Relaxed surfaces of CsPt2Ge2 (Imma)

Miller indices refer to the conventional cell with roughly a = 5.6 Å, b = 12.7 Å, c = 14.7 Å. A slab's termination, or an adsorbate's site, needn't be the most stable one. Unless it was free, the lattice is the bulk crystal's, which may come from another functional.

A (001) slab with Cs4 beyond the crystal's formula (12 Cs, 16 Ge and 16 Pt atoms), relaxed in r2SCAN:
44
Lattice="5.604 0 0 0 12.6665 0 0 0 31.5399" pbc="T T F"
Cs 0 9.5 8.531
Cs 2.802 0.155 8.745
Cs 2.802 6.178 8.745
Cs 0 3.167 8.98
Ge 2.802 9.5 10.605
Ge 0 6.539 10.712
Ge 0 12.46 10.712
Ge 2.802 3.167 11.133
Pt 1.4 1.308 12.1
Pt 4.204 1.308 12.1
Pt 1.4 5.026 12.1
Pt 4.204 5.026 12.1
Pt 1.403 8.057 12.083
Pt 4.201 8.057 12.083
Pt 1.403 10.943 12.083
Pt 4.201 10.943 12.083
Ge 0 3.167 13.062
Ge 2.802 6.543 13.472
Ge 2.802 12.457 13.472
Ge 0 9.5 13.553
Cs 2.802 3.167 15.555
Cs 0 0 15.77
Cs 0 6.333 15.77
Cs 2.802 9.5 15.985
Ge 0 3.167 17.987
Ge 2.802 0.21 18.068
Ge 2.802 6.124 18.068
Ge 0 9.5 18.478
Pt 1.4 7.641 19.44
Pt 4.204 7.641 19.44
Pt 1.4 11.359 19.44
Pt 4.204 11.359 19.44
Pt 1.403 1.723 19.456
Pt 4.201 1.723 19.456
Pt 1.403 4.61 19.456
Pt 4.201 4.61 19.456
Ge 2.802 9.5 20.407
Ge 0 0.206 20.828
Ge 0 6.127 20.828
Ge 2.802 3.167 20.935
Cs 0 9.5 22.56
Cs 2.802 6.489 22.795
Cs 2.802 12.511 22.795
Cs 0 3.167 23.009

A (001) slab with Cs6 beyond the crystal's formula (22 Cs, 32 Ge and 32 Pt atoms), relaxed in r2SCAN:
86
Lattice="11.208 0 0 0 12.6665 0 0 0 31.5399" pbc="T T F"
Cs 5.683 9.41 8.527
Cs 11.129 9.41 8.527
Cs 2.802 0.183 8.696
Cs 8.406 0.165 8.776
Cs 2.802 6.193 8.787
Cs 5.747 3.306 8.953
Cs 11.065 3.306 8.953
Ge 2.802 9.497 10.569
Ge 8.406 9.517 10.645
Ge 5.688 6.52 10.693
Ge 11.124 6.52 10.693
Ge 0.004 12.471 10.703
Ge 5.6 12.471 10.703
Ge 2.802 3.178 11.058
Ge 8.406 3.153 11.209
Pt 1.397 8.037 12.032
Pt 4.207 8.037 12.032
Pt 1.403 1.335 12.065
Pt 4.201 1.335 12.065
Pt 6.998 1.284 12.139
Pt 9.814 1.284 12.139
Pt 1.388 5.014 12.061
Pt 4.216 5.014 12.061
Pt 7.011 5.03 12.148
Pt 9.801 5.03 12.148
Pt 7.011 8.059 12.104
Pt 9.801 8.059 12.104
Pt 1.409 10.942 12.053
Pt 4.195 10.942 12.053
Pt 6.999 10.958 12.102
Pt 9.813 10.958 12.102
Ge 0.001 3.166 13.075
Ge 5.603 3.166 13.075
Ge 2.802 6.529 13.42
Ge 2.802 12.474 13.433
Ge 8.406 6.557 13.509
Ge 0.032 9.493 13.532
Ge 5.572 9.493 13.532
Ge 8.406 12.441 13.514
Cs 2.802 3.167 15.548
Cs 8.406 3.164 15.569
Cs 0 0 15.77
Cs 5.604 0 15.77
Cs 0 6.333 15.77
Cs 5.604 6.333 15.77
Cs 2.802 9.503 15.971
Cs 8.406 9.499 15.992
Ge 2.802 0.226 18.026
Ge 5.636 3.173 18.008
Ge 11.176 3.173 18.008
Ge 2.802 6.109 18.031
Ge 8.406 0.192 18.107
Ge 8.406 6.137 18.119
Ge -0.001 9.501 18.465
Ge 5.605 9.501 18.465
Pt 1.395 1.709 19.438
Pt 4.209 1.709 19.438
Pt 1.407 4.607 19.436
Pt 4.197 4.607 19.436
Pt 1.407 7.636 19.391
Pt 4.197 7.636 19.391
Pt 1.394 11.382 19.401
Pt 4.21 11.382 19.401
Pt 7.013 1.725 19.487
Pt 9.799 1.725 19.487
Pt 7.001 4.629 19.508
Pt 9.811 4.629 19.508
Pt 6.992 7.652 19.479
Pt 9.82 7.652 19.479
Pt 7.007 11.331 19.475
Pt 9.805 11.331 19.475
Ge 2.802 9.514 20.331
Ge 8.406 9.489 20.482
Ge 5.608 0.195 20.837
Ge 11.204 0.195 20.837
Ge 0.084 6.146 20.847
Ge 5.52 6.146 20.847
Ge 2.802 3.149 20.895
Ge 8.406 3.169 20.971
Cs 0.143 9.361 22.587
Cs 5.461 9.361 22.587
Cs 8.406 6.474 22.753
Cs 2.802 12.501 22.764
Cs 8.406 12.483 22.844
Cs 0.079 3.257 23.013
Cs 5.525 3.257 23.013

A (001) slab with Cs2 beyond the crystal's formula (10 Cs, 16 Ge and 16 Pt atoms), relaxed in r2SCAN:
42
Lattice="5.604 0 0 0 12.6665 0 0 0 31.5399" pbc="T T F"
Cs 0 9.298 8.525
Cs 2.802 0.189 8.733
Cs 0 3.433 8.922
Ge 2.802 9.505 10.616
Ge 0 6.51 10.699
Ge 0 12.472 10.696
Ge 2.802 3.171 11.124
Pt 1.398 1.316 12.091
Pt 4.206 1.316 12.091
Pt 1.398 5.016 12.114
Pt 4.206 5.016 12.114
Pt 1.404 8.043 12.074
Pt 4.2 8.043 12.074
Pt 1.402 10.954 12.077
Pt 4.202 10.954 12.077
Ge 0 3.164 13.085
Ge 2.802 6.539 13.469
Ge 0 9.494 13.526
Ge 2.802 12.467 13.466
Cs 2.802 3.163 15.563
Cs 0 0 15.77
Cs 0 6.333 15.77
Cs 2.802 9.504 15.977
Ge 0 3.173 18.014
Ge 2.802 0.199 18.074
Ge 2.802 6.128 18.071
Ge 0 9.503 18.455
Pt 1.398 7.65 19.426
Pt 4.206 7.65 19.426
Pt 1.398 11.35 19.449
Pt 4.206 11.35 19.449
Pt 1.402 1.712 19.463
Pt 4.202 1.712 19.463
Pt 1.404 4.624 19.466
Pt 4.2 4.624 19.466
Ge 2.802 9.495 20.416
Ge 0 0.195 20.843
Ge 0 6.156 20.84
Ge 2.802 3.162 20.924
Cs 0 9.233 22.618
Cs 2.802 12.478 22.807
Cs 0 3.369 23.015

A (001) slab with Cs2 beyond the crystal's formula (18 Cs, 32 Ge and 32 Pt atoms), relaxed in r2SCAN:
82
Lattice="11.208 0 0 0 12.6665 0 0 0 31.122" pbc="T T F"
Cs 5.604 0.143 8.49
Cs 0 6.064 8.47
Cs 5.604 6.259 8.481
Cs 2.648 9.633 8.737
Cs 8.56 9.633 8.737
Ge 0 3.112 10.41
Ge 5.604 3.167 10.383
Ge 2.726 0.214 10.47
Ge 8.482 0.214 10.47
Ge 2.797 6.147 10.506
Ge 8.411 6.147 10.506
Ge 5.604 9.523 10.791
Ge 0 9.49 10.998
Pt 4.2 1.702 11.844
Pt 7.008 1.702 11.844
Pt 4.202 7.704 11.836
Pt 7.006 7.704 11.836
Pt 4.189 11.339 11.821
Pt 7.019 11.339 11.821
Pt 1.398 1.713 11.912
Pt 9.81 1.713 11.912
Pt 1.402 4.604 11.874
Pt 4.207 4.617 11.855
Pt 7.001 4.617 11.855
Pt 9.806 4.604 11.874
Pt 1.403 7.623 11.93
Pt 9.805 7.623 11.93
Pt 1.398 11.374 11.924
Pt 9.81 11.374 11.924
Ge 2.79 9.513 12.874
Ge 8.418 9.513 12.874
Ge 5.604 0.17 13.201
Ge 5.604 6.172 13.198
Ge 0 0.211 13.309
Ge 2.829 3.164 13.327
Ge 8.379 3.164 13.327
Ge 0 6.091 13.284
Cs 5.604 9.508 15.325
Cs 0 9.491 15.361
Cs 2.802 0 15.561
Cs 8.406 0 15.561
Cs 2.802 6.333 15.561
Cs 8.406 6.333 15.561
Cs 0 3.159 15.797
Cs 5.604 3.175 15.761
Ge 5.604 6.576 17.838
Ge 2.775 9.502 17.795
Ge 8.433 9.502 17.795
Ge 5.604 12.456 17.813
Ge 0 6.494 17.924
Ge 0 12.496 17.921
Ge 2.814 3.154 18.248
Ge 8.394 3.154 18.248
Pt 4.206 1.292 19.198
Pt 7.002 1.292 19.198
Pt 4.201 5.044 19.192
Pt 7.007 5.044 19.192
Pt 4.202 8.063 19.248
Pt 7.006 8.063 19.248
Pt 4.206 10.953 19.21
Pt 7.002 10.953 19.21
Pt 1.415 1.327 19.301
Pt 9.793 1.327 19.301
Pt 1.402 4.963 19.286
Pt 9.806 4.963 19.286
Pt 1.397 8.049 19.267
Pt 9.811 8.049 19.267
Pt 1.404 10.964 19.278
Pt 9.804 10.964 19.278
Ge 5.604 3.177 20.124
Ge 0 3.144 20.331
Ge 2.807 6.52 20.616
Ge 8.401 6.52 20.616
Ge 0 9.5 20.739
Ge 5.604 9.554 20.712
Ge 2.878 12.452 20.652
Ge 8.33 12.452 20.652
Cs 2.956 3.034 22.385
Cs 8.252 3.034 22.385
Cs 0 6.407 22.641
Cs 0 12.524 22.632
Cs 5.604 6.603 22.652

A (001) slab (8 Cs, 16 Ge and 16 Pt atoms), relaxed in r2SCAN:
40
Lattice="5.604 0 0 0 12.6665 0 0 0 31.122" pbc="T T F"
Cs 0 0.151 8.516
Cs 2.802 9.229 8.722
Ge 0 3.216 10.396
Ge 2.802 0.18 10.518
Ge 2.802 6.097 10.451
Ge 0 9.488 10.895
Pt 1.397 1.726 11.863
Pt 4.207 1.726 11.863
Pt 1.4 4.632 11.888
Pt 4.204 4.632 11.888
Pt 1.408 7.632 11.863
Pt 4.196 7.632 11.863
Pt 1.402 11.33 11.89
Pt 4.202 11.33 11.89
Ge 2.802 9.471 12.873
Ge 0 0.204 13.239
Ge 2.802 3.171 13.327
Ge 0 6.152 13.263
Cs 0 9.498 15.337
Cs 2.802 0 15.561
Cs 2.802 6.333 15.561
Cs 0 3.168 15.785
Ge 2.802 9.496 17.795
Ge 0 6.514 17.859
Ge 0 12.463 17.883
Ge 2.802 3.196 18.249
Pt 1.402 1.337 19.232
Pt 4.202 1.337 19.232
Pt 1.4 8.035 19.234
Pt 4.204 8.035 19.234
Pt 1.408 5.035 19.259
Pt 4.196 5.035 19.259
Pt 1.397 10.94 19.259
Pt 4.207 10.94 19.259
Ge 0 3.178 20.227
Ge 2.802 12.487 20.604
Ge 2.802 6.57 20.671
Ge 0 9.45 20.726
Cs 2.802 3.437 22.4
Cs 0 12.515 22.606

A (001) slab with Cs9Pt2 beyond the crystal's formula (24 Cs, 30 Ge and 32 Pt atoms), relaxed in r2SCAN:
86
Lattice="5.604 0 0 0 25.333 0 0 0 31.5399" pbc="T T F"
Cs 0 9.501 8.538
Cs 2.802 0.176 8.794
Cs 2.802 6.173 8.759
Cs 2.802 12.825 8.761
Cs 2.802 18.821 8.795
Cs 0 22.167 8.845
Cs 0 3.156 9.003
Cs 0 15.841 9.001
Ge 2.802 9.499 10.616
Ge 0 6.538 10.722
Ge 0 12.461 10.722
Ge 0 19.267 10.784
Ge 0 25.068 10.783
Ge 2.802 3.169 11.157
Ge 2.802 15.83 11.157
Pt 1.398 1.298 12.116
Pt 4.206 1.298 12.116
Pt 1.399 5.026 12.114
Pt 4.205 5.026 12.114
Pt 1.402 8.056 12.091
Pt 4.202 8.056 12.091
Pt 1.402 10.943 12.09
Pt 4.202 10.943 12.09
Pt 1.399 13.975 12.115
Pt 4.205 13.975 12.115
Pt 1.398 17.702 12.114
Pt 4.207 17.702 12.114
Pt 1.446 20.776 12.069
Pt 4.158 20.776 12.069
Pt 1.446 23.561 12.07
Pt 4.158 23.561 12.07
Ge 0 3.159 13.066
Ge 0 15.842 13.069
Ge 2.802 19.252 13.437
Ge 2.802 25.083 13.441
Ge 2.802 6.543 13.48
Ge 2.802 12.455 13.478
Ge 0 22.169 13.487
Ge 0 9.499 13.56
Cs 2.802 3.15 15.53
Cs 2.802 15.85 15.545
Cs 0 0 15.77
Cs 0 6.311 15.782
Cs 0 12.666 15.77
Cs 0 19.022 15.758
Cs 2.802 9.483 15.995
Cs 2.802 22.183 16.009
Ge 0 15.834 17.98
Ge 2.802 0.25 18.099
Ge 0 3.164 18.052
Ge 2.802 6.081 18.103
Ge 2.802 12.878 18.061
Ge 2.802 18.79 18.06
Ge 0 9.491 18.471
Ge 0 22.174 18.474
Pt 1.398 7.631 19.426
Pt 4.207 7.631 19.426
Pt 1.399 11.358 19.425
Pt 4.205 11.358 19.425
Pt 1.402 17.277 19.449
Pt 4.202 17.277 19.449
Pt 1.399 20.307 19.426
Pt 4.205 20.307 19.426
Pt 1.398 24.035 19.424
Pt 4.206 24.035 19.424
Pt 1.446 1.772 19.47
Pt 4.158 1.772 19.47
Pt 1.446 4.556 19.471
Pt 4.158 4.556 19.471
Pt 1.402 14.39 19.45
Pt 4.202 14.39 19.45
Ge 2.802 9.503 20.383
Ge 2.802 22.164 20.383
Ge 0 0.265 20.757
Ge 0 6.066 20.756
Ge 0 12.872 20.818
Ge 0 18.795 20.818
Ge 2.802 15.834 20.924
Cs 0 9.492 22.539
Cs 0 22.177 22.537
Cs 0 3.166 22.695
Cs 2.802 6.512 22.745
Cs 2.802 25.157 22.746
Cs 2.802 12.508 22.779
Cs 2.802 19.16 22.781
Cs 0 15.832 23.002
